Relaxed crystal structures

K4VBr6 (Im-3m), relaxed in r2SCAN+U:
{"group": "Im-3m", "cell": {"a": 9.294}, "sites": [["K", "8c", 0.25, 0.25, 0.25], ["V", "2a", 0, 0, 0], ["Br", "12e", 0.2898, 0, 0]]}

VReBr6 (R3), relaxed in r2SCAN+U:
{"group": "R3", "cell": {"a": 6.507, "c": 19.254}, "sites": [["V", "3a", 0, 0, 0.3333], ["Re", "3a", 0, 0, 0.6663], ["Br", "9b", 0.3559, 0.0138, 0.0763], ["Br", "9b", 0.6557, 0.0126, 0.923]]}

VReBr6 (P-31m), relaxed in r2SCAN+U:
{"group": "P-31m", "cell": {"a": 6.785, "c": 6.186}, "sites": [["Re", "1a", 0, 0, 0], ["V", "1b", 0, 0, 0.5], ["Br", "6k", 0.3016, 0, 0.2396]]}

V2ReBr8 (C2/m), relaxed in r2SCAN+U:
{"group": "C2/m", "cell": {"a": 12.964, "b": 7.518, "c": 6.318, "beta": 90.19}, "sites": [["Re", "2a", 0, 0, 0], ["V", "4e", 0.25, 0.25, 0], ["Br", "4i", 0.1597, 0, 0.2404], ["Br", "4i", 0.1736, 0.5, 0.2372], ["Br", "8j", 0.9212, 0.2377, 0.2295]]}

V2ReBr8 (P2), relaxed in r2SCAN+U:
{"group": "P2", "cell": {"a": 6.504, "b": 7.446, "c": 6.408, "beta": 88.46}, "sites": [["Re", "1a", 0, 0.99, 0], ["V", "1a", 0, 0.5193, 0], ["V", "1c", 0.5, 0.2562, 0], ["Br", "2e", 0.3104, 0.0021, 0.2252], ["Br", "2e", 0.3207, 0.4981, 0.2339], ["Br", "2e", 0.8362, 0.2436, 0.229], ["Br", "2e", 0.8359, 0.7662, 0.2409]]}

VReBr6 (R-3), relaxed in r2SCAN+U:
{"group": "R-3", "cell": {"a": 6.467, "c": 17.591}, "sites": [["Re", "3a", 0, 0, 0], ["V", "3b", 0, 0, 0.5], ["Br", "18f", 0.322, 0.3204, 0.0815]]}

KVWBr6 (P312), relaxed in r2SCAN+U:
{"group": "P312", "cell": {"a": 6.818, "c": 7.322}, "sites": [["K", "1b", 0, 0, 0.5], ["V", "1c", "1/3", "2/3", 0], ["W", "1e", "2/3", "1/3", 0], ["Br", "6l", 0.364, 0.0035, 0.2043]]}

KVWBr6 (P3), relaxed in r2SCAN+U:
{"group": "P3", "cell": {"a": 7.451, "c": 6.393}, "sites": [["W", "1a", 0, 0, 0], ["V", "1a", 0, 0, 0.4934], ["K", "1b", "1/3", "2/3", 0.6525], ["Br", "3d", 0.0816, 0.3148, 0.2436], ["Br", "3d", 0.3148, 0.2201, 0.7501]]}
